Relaxed structures from a DFT study of CHNHC adsorbed on Ir(111)

They can include metastable forms and reference structures, such as a clean host or a free molecule. Learned potentials proposed many of the starting structures, and made any amorphous part.

A slab (C2H2Ir96N), relaxed in rev-vdW-DF2 with the first 64 atoms held:
101
Lattice="10.9144 0 0 -5.4572 9.4522 0 0 0 27.5" pbc="T T F"
Ir 1.364 0.788 6
Ir 4.093 0.788 6
Ir 6.822 0.788 6
Ir 9.55 0.788 6
Ir 0 3.151 6
Ir 2.729 3.151 6
Ir 5.457 3.151 6
Ir 8.186 3.151 6
Ir -1.364 5.514 6
Ir 1.364 5.514 6
Ir 4.093 5.514 6
Ir 6.822 5.514 6
Ir -2.729 7.877 6
Ir 0 7.877 6
Ir 2.729 7.877 6
Ir 5.457 7.877 6
Ir 0 0 8.228
Ir 2.729 0 8.228
Ir 5.457 0 8.228
Ir 8.186 0 8.228
Ir -1.364 2.363 8.228
Ir 1.364 2.363 8.228
Ir 4.093 2.363 8.228
Ir 6.822 2.363 8.228
Ir -2.729 4.726 8.228
Ir 0 4.726 8.228
Ir 2.729 4.726 8.228
Ir 5.457 4.726 8.228
Ir -4.093 7.089 8.228
Ir -1.364 7.089 8.228
Ir 1.364 7.089 8.228
Ir 4.093 7.089 8.228
Ir 0 1.575 10.456
Ir 2.729 1.575 10.456
Ir 5.457 1.575 10.456
Ir 8.186 1.575 10.456
Ir -1.364 3.938 10.456
Ir 1.364 3.938 10.456
Ir 4.093 3.938 10.456
Ir 6.822 3.938 10.456
Ir -2.729 6.301 10.456
Ir 0 6.301 10.456
Ir 2.729 6.301 10.456
Ir 5.457 6.301 10.456
Ir -4.093 8.665 10.456
Ir -1.364 8.665 10.456
Ir 1.364 8.665 10.456
Ir 4.093 8.665 10.456
Ir 1.364 0.788 12.684
Ir 4.093 0.788 12.684
Ir 6.822 0.788 12.684
Ir 9.55 0.788 12.684
Ir 0 3.151 12.684
Ir 2.729 3.151 12.684
Ir 5.457 3.151 12.684
Ir 8.186 3.151 12.684
Ir -1.364 5.514 12.684
Ir 1.364 5.514 12.684
Ir 4.093 5.514 12.684
Ir 6.822 5.514 12.684
Ir -2.729 7.877 12.684
Ir 0 7.877 12.684
Ir 2.729 7.877 12.684
Ir 5.457 7.877 12.684
Ir -1.36 2.358 14.907
Ir 1.353 2.354 14.9
Ir 4.087 2.357 14.897
Ir 6.827 2.356 14.898
Ir -2.716 4.73 14.898
Ir 0.014 4.744 14.923
Ir 2.721 4.713 14.875
Ir 5.461 4.726 14.898
Ir -4.091 7.09 14.908
Ir -1.343 7.086 14.916
Ir 1.37 7.089 14.875
Ir 4.094 7.096 14.894
Ir -2.742 9.444 14.904
Ir -0.018 9.447 14.87
Ir 2.737 9.436 14.899
Ir 5.43 9.43 14.937
Ir -0.006 1.566 17.093
Ir 2.737 1.568 17.082
Ir 5.466 1.578 17.074
Ir 8.199 1.596 17.086
Ir 1.38 3.883 17.083
Ir 4.11 3.919 17.075
Ir 6.841 3.932 17.078
Ir -1.342 3.956 17.09
Ir 2.823 6.231 17.069
Ir -2.687 6.29 17.094
Ir 5.503 6.277 17.085
Ir -4.092 8.648 17.097
Ir -1.4 8.685 17.076
Ir 1.35 8.749 17.069
Ir 0.038 6.309 17.27
Ir 4.101 8.651 17.442
C 1.584 7.196 18.322
C 3.471 8.286 19.245
N 2.316 7.614 19.486
H 3.998 8.594 20.158
H 1.982 7.423 20.435

A slab (C2H2Ir96N), relaxed in rev-vdW-DF2 with the first 64 atoms held:
101
Lattice="10.9144 0 0 -5.4572 9.4522 0 0 0 27.5" pbc="T T F"
Ir 1.364 0.788 6
Ir 4.093 0.788 6
Ir 6.822 0.788 6
Ir 9.55 0.788 6
Ir 0 3.151 6
Ir 2.729 3.151 6
Ir 5.457 3.151 6
Ir 8.186 3.151 6
Ir -1.364 5.514 6
Ir 1.364 5.514 6
Ir 4.093 5.514 6
Ir 6.822 5.514 6
Ir -2.729 7.877 6
Ir 0 7.877 6
Ir 2.729 7.877 6
Ir 5.457 7.877 6
Ir 0 0 8.228
Ir 2.729 0 8.228
Ir 5.457 0 8.228
Ir 8.186 0 8.228
Ir -1.364 2.363 8.228
Ir 1.364 2.363 8.228
Ir 4.093 2.363 8.228
Ir 6.822 2.363 8.228
Ir -2.729 4.726 8.228
Ir 0 4.726 8.228
Ir 2.729 4.726 8.228
Ir 5.457 4.726 8.228
Ir -4.093 7.089 8.228
Ir -1.364 7.089 8.228
Ir 1.364 7.089 8.228
Ir 4.093 7.089 8.228
Ir 0 1.575 10.456
Ir 2.729 1.575 10.456
Ir 5.457 1.575 10.456
Ir 8.186 1.575 10.456
Ir -1.364 3.938 10.456
Ir 1.364 3.938 10.456
Ir 4.093 3.938 10.456
Ir 6.822 3.938 10.456
Ir -2.729 6.301 10.456
Ir 0 6.301 10.456
Ir 2.729 6.301 10.456
Ir 5.457 6.301 10.456
Ir -4.093 8.665 10.456
Ir -1.364 8.665 10.456
Ir 1.364 8.665 10.456
Ir 4.093 8.665 10.456
Ir 1.364 0.788 12.684
Ir 4.093 0.788 12.684
Ir 6.822 0.788 12.684
Ir 9.55 0.788 12.684
Ir 0 3.151 12.684
Ir 2.729 3.151 12.684
Ir 5.457 3.151 12.684
Ir 8.186 3.151 12.684
Ir -1.364 5.514 12.684
Ir 1.364 5.514 12.684
Ir 4.093 5.514 12.684
Ir 6.822 5.514 12.684
Ir -2.729 7.877 12.684
Ir 0 7.877 12.684
Ir 2.729 7.877 12.684
Ir 5.457 7.877 12.684
Ir -1.361 2.37 14.894
Ir 1.368 2.363 14.903
Ir 4.097 2.355 14.893
Ir 6.825 2.365 14.902
Ir -2.721 4.742 14.918
Ir -0.006 4.738 14.903
Ir 2.731 4.723 14.892
Ir 5.469 4.726 14.895
Ir -4.075 7.082 14.913
Ir -1.371 7.081 14.904
Ir 1.361 7.085 14.896
Ir 4.098 7.086 14.905
Ir -5.448 9.447 14.896
Ir -2.724 9.431 14.906
Ir 0.004 9.436 14.903
Ir 2.724 9.446 14.896
Ir 0.006 1.569 17.08
Ir 2.742 1.577 17.083
Ir 5.467 1.57 17.084
Ir 8.202 1.572 17.078
Ir -1.339 3.889 17.08
Ir 1.385 3.923 17.088
Ir 4.104 3.926 17.078
Ir 6.82 3.915 17.074
Ir 2.747 6.287 17.087
Ir 5.446 6.288 17.076
Ir -4.118 8.69 17.081
Ir 1.42 8.679 17.076
Ir 4.109 8.662 17.081
Ir 0.093 6.252 17.17
Ir -1.351 8.733 17.166
Ir -2.795 6.255 17.336
C -1.138 7.192 18.379
C -2.816 6.234 19.294
N -1.702 6.869 19.647
H 7.413 5.837 20.049
H -1.317 7.082 20.571

A slab (C2H2Ir96N), relaxed in rev-vdW-DF2 with the first 64 atoms held:
101
Lattice="10.9144 0 0 -5.4572 9.4522 0 0 0 27.5" pbc="T T F"
Ir 1.364 0.788 6
Ir 4.093 0.788 6
Ir 6.822 0.788 6
Ir 9.55 0.788 6
Ir 0 3.151 6
Ir 2.729 3.151 6
Ir 5.457 3.151 6
Ir 8.186 3.151 6
Ir -1.364 5.514 6
Ir 1.364 5.514 6
Ir 4.093 5.514 6
Ir 6.822 5.514 6
Ir -2.729 7.877 6
Ir 0 7.877 6
Ir 2.729 7.877 6
Ir 5.457 7.877 6
Ir 0 0 8.228
Ir 2.729 0 8.228
Ir 5.457 0 8.228
Ir 8.186 0 8.228
Ir -1.364 2.363 8.228
Ir 1.364 2.363 8.228
Ir 4.093 2.363 8.228
Ir 6.822 2.363 8.228
Ir -2.729 4.726 8.228
Ir 0 4.726 8.228
Ir 2.729 4.726 8.228
Ir 5.457 4.726 8.228
Ir -4.093 7.089 8.228
Ir -1.364 7.089 8.228
Ir 1.364 7.089 8.228
Ir 4.093 7.089 8.228
Ir 0 1.575 10.456
Ir 2.729 1.575 10.456
Ir 5.457 1.575 10.456
Ir 8.186 1.575 10.456
Ir -1.364 3.938 10.456
Ir 1.364 3.938 10.456
Ir 4.093 3.938 10.456
Ir 6.822 3.938 10.456
Ir -2.729 6.301 10.456
Ir 0 6.301 10.456
Ir 2.729 6.301 10.456
Ir 5.457 6.301 10.456
Ir -4.093 8.665 10.456
Ir -1.364 8.665 10.456
Ir 1.364 8.665 10.456
Ir 4.093 8.665 10.456
Ir 1.364 0.788 12.684
Ir 4.093 0.788 12.684
Ir 6.822 0.788 12.684
Ir 9.55 0.788 12.684
Ir 0 3.151 12.684
Ir 2.729 3.151 12.684
Ir 5.457 3.151 12.684
Ir 8.186 3.151 12.684
Ir -1.364 5.514 12.684
Ir 1.364 5.514 12.684
Ir 4.093 5.514 12.684
Ir 6.822 5.514 12.684
Ir -2.729 7.877 12.684
Ir 0 7.877 12.684
Ir 2.729 7.877 12.684
Ir 5.457 7.877 12.684
Ir 2.735 0.007 14.906
Ir -1.357 2.362 14.896
Ir 1.392 2.359 14.914
Ir 4.089 2.356 14.901
Ir 6.826 2.361 14.89
Ir 0.001 4.735 14.881
Ir 2.738 4.718 14.887
Ir 5.45 4.719 14.907
Ir 8.179 4.73 14.895
Ir -1.367 7.095 14.896
Ir 1.371 7.072 14.907
Ir 4.087 7.063 14.921
Ir 6.813 7.094 14.903
Ir 0.001 9.448 14.904
Ir 2.735 9.441 14.894
Ir -5.454 9.451 14.9
Ir 5.53 1.521 17.069
Ir -0.005 1.56 17.087
Ir 8.209 1.562 17.077
Ir -1.377 3.935 17.079
Ir 1.25 3.917 17.076
Ir 6.852 3.928 17.079
Ir -2.731 6.302 17.079
Ir -0.047 6.329 17.074
Ir 5.495 6.304 17.084
Ir 1.392 8.64 17.084
Ir 4.104 8.647 17.083
Ir -4.079 8.684 17.087
Ir -1.359 8.667 17.085
Ir 4.19 3.855 17.195
Ir 2.732 6.33 17.22
Ir 2.738 1.575 17.26
C 2.674 4.677 18.327
C 3.509 2.739 18.857
N 2.778 3.845 19.428
H 4.139 2.207 19.581
H 2.086 3.787 20.183

A slab (C2H2Ir96N), relaxed in rev-vdW-DF2 with the first 64 atoms held:
101
Lattice="10.9144 0 0 -5.4572 9.4522 0 0 0 27.5" pbc="T T F"
Ir 1.364 0.788 6
Ir 4.093 0.788 6
Ir 6.822 0.788 6
Ir 9.55 0.788 6
Ir 0 3.151 6
Ir 2.729 3.151 6
Ir 5.457 3.151 6
Ir 8.186 3.151 6
Ir -1.364 5.514 6
Ir 1.364 5.514 6
Ir 4.093 5.514 6
Ir 6.822 5.514 6
Ir -2.729 7.877 6
Ir 0 7.877 6
Ir 2.729 7.877 6
Ir 5.457 7.877 6
Ir 0 0 8.228
Ir 2.729 0 8.228
Ir 5.457 0 8.228
Ir 8.186 0 8.228
Ir -1.364 2.363 8.228
Ir 1.364 2.363 8.228
Ir 4.093 2.363 8.228
Ir 6.822 2.363 8.228
Ir -2.729 4.726 8.228
Ir 0 4.726 8.228
Ir 2.729 4.726 8.228
Ir 5.457 4.726 8.228
Ir -4.093 7.089 8.228
Ir -1.364 7.089 8.228
Ir 1.364 7.089 8.228
Ir 4.093 7.089 8.228
Ir 0 1.575 10.456
Ir 2.729 1.575 10.456
Ir 5.457 1.575 10.456
Ir 8.186 1.575 10.456
Ir -1.364 3.938 10.456
Ir 1.364 3.938 10.456
Ir 4.093 3.938 10.456
Ir 6.822 3.938 10.456
Ir -2.729 6.301 10.456
Ir 0 6.301 10.456
Ir 2.729 6.301 10.456
Ir 5.457 6.301 10.456
Ir -4.093 8.665 10.456
Ir -1.364 8.665 10.456
Ir 1.364 8.665 10.456
Ir 4.093 8.665 10.456
Ir 1.364 0.788 12.684
Ir 4.093 0.788 12.684
Ir 6.822 0.788 12.684
Ir 9.55 0.788 12.684
Ir 0 3.151 12.684
Ir 2.729 3.151 12.684
Ir 5.457 3.151 12.684
Ir 8.186 3.151 12.684
Ir -1.364 5.514 12.684
Ir 1.364 5.514 12.684
Ir 4.093 5.514 12.684
Ir 6.822 5.514 12.684
Ir -2.729 7.877 12.684
Ir 0 7.877 12.684
Ir 2.729 7.877 12.684
Ir 5.457 7.877 12.684
Ir 6.826 2.349 14.902
Ir -1.359 2.357 14.901
Ir 1.365 2.356 14.902
Ir 4.098 2.353 14.901
Ir -2.712 4.726 14.899
Ir 0.006 4.736 14.918
Ir 2.722 4.725 14.898
Ir 5.461 4.72 14.891
Ir -4.08 7.086 14.901
Ir -1.343 7.093 14.925
Ir 1.356 7.089 14.926
Ir 4.089 7.085 14.9
Ir -2.727 9.446 14.887
Ir 0.003 9.435 14.901
Ir 2.729 9.441 14.889
Ir 5.46 9.445 14.898
Ir 2.74 1.547 17.076
Ir 8.196 1.543 17.078
Ir 0.007 1.555 17.08
Ir 5.464 1.615 17.081
Ir -1.366 3.904 17.075
Ir 1.393 3.895 17.079
Ir 4.105 3.926 17.08
Ir 6.84 3.923 17.08
Ir -2.761 6.267 17.082
Ir 2.79 6.263 17.086
Ir 5.473 6.285 17.076
Ir -4.079 8.649 17.078
Ir 4.099 8.65 17.076
Ir -1.409 8.69 17.199
Ir 1.423 8.68 17.19
Ir 0.024 6.189 17.361
C 0.004 8.085 18.422
C 0.019 6.143 19.318
N 0.006 7.419 19.684
H 0.022 5.343 20.064
H -0.004 7.846 20.614

A slab (C2H2Ir96N), relaxed in rev-vdW-DF2 with the first 64 atoms held:
101
Lattice="10.9144 0 0 -5.4572 9.4522 0 0 0 27.5" pbc="T T F"
Ir 1.364 0.788 6
Ir 4.093 0.788 6
Ir 6.822 0.788 6
Ir 9.55 0.788 6
Ir 0 3.151 6
Ir 2.729 3.151 6
Ir 5.457 3.151 6
Ir 8.186 3.151 6
Ir -1.364 5.514 6
Ir 1.364 5.514 6
Ir 4.093 5.514 6
Ir 6.822 5.514 6
Ir -2.729 7.877 6
Ir 0 7.877 6
Ir 2.729 7.877 6
Ir 5.457 7.877 6
Ir 0 0 8.228
Ir 2.729 0 8.228
Ir 5.457 0 8.228
Ir 8.186 0 8.228
Ir -1.364 2.363 8.228
Ir 1.364 2.363 8.228
Ir 4.093 2.363 8.228
Ir 6.822 2.363 8.228
Ir -2.729 4.726 8.228
Ir 0 4.726 8.228
Ir 2.729 4.726 8.228
Ir 5.457 4.726 8.228
Ir -4.093 7.089 8.228
Ir -1.364 7.089 8.228
Ir 1.364 7.089 8.228
Ir 4.093 7.089 8.228
Ir 0 1.575 10.456
Ir 2.729 1.575 10.456
Ir 5.457 1.575 10.456
Ir 8.186 1.575 10.456
Ir -1.364 3.938 10.456
Ir 1.364 3.938 10.456
Ir 4.093 3.938 10.456
Ir 6.822 3.938 10.456
Ir -2.729 6.301 10.456
Ir 0 6.301 10.456
Ir 2.729 6.301 10.456
Ir 5.457 6.301 10.456
Ir -4.093 8.665 10.456
Ir -1.364 8.665 10.456
Ir 1.364 8.665 10.456
Ir 4.093 8.665 10.456
Ir 1.364 0.788 12.684
Ir 4.093 0.788 12.684
Ir 6.822 0.788 12.684
Ir 9.55 0.788 12.684
Ir 0 3.151 12.684
Ir 2.729 3.151 12.684
Ir 5.457 3.151 12.684
Ir 8.186 3.151 12.684
Ir -1.364 5.514 12.684
Ir 1.364 5.514 12.684
Ir 4.093 5.514 12.684
Ir 6.822 5.514 12.684
Ir -2.729 7.877 12.684
Ir 0 7.877 12.684
Ir 2.729 7.877 12.684
Ir 5.457 7.877 12.684
Ir 0.008 0.011 14.904
Ir 2.732 0.012 14.885
Ir 4.084 2.346 14.914
Ir -1.357 2.361 14.893
Ir 1.358 2.352 14.906
Ir 6.82 2.351 14.902
Ir -2.724 4.725 14.892
Ir 0.001 4.724 14.905
Ir 2.734 4.716 14.892
Ir 5.459 4.718 14.892
Ir -4.09 7.111 14.933
Ir -1.363 7.102 14.905
Ir 1.368 7.088 14.888
Ir 4.098 7.087 14.895
Ir -0.011 9.447 14.906
Ir 2.732 9.45 14.903
Ir 5.499 1.586 17.077
Ir 8.218 1.567 17.08
Ir -1.354 3.926 17.079
Ir 4.113 3.944 17.08
Ir 6.833 3.925 17.078
Ir 1.368 3.997 17.075
Ir -2.712 6.238 17.076
Ir 0.019 6.297 17.083
Ir 2.747 6.298 17.082
Ir 5.458 6.265 17.08
Ir -4.135 8.571 17.121
Ir 4.076 8.643 17.078
Ir 1.385 8.656 17.086
Ir -0.017 1.58 17.218
Ir -1.272 8.597 17.197
Ir 2.733 1.683 17.25
C -2.613 9.436 18.321
C 1.267 1.458 18.792
N 1.728 0.086 19.144
H 1.223 2.133 19.655
H -3.892 9.037 20.026
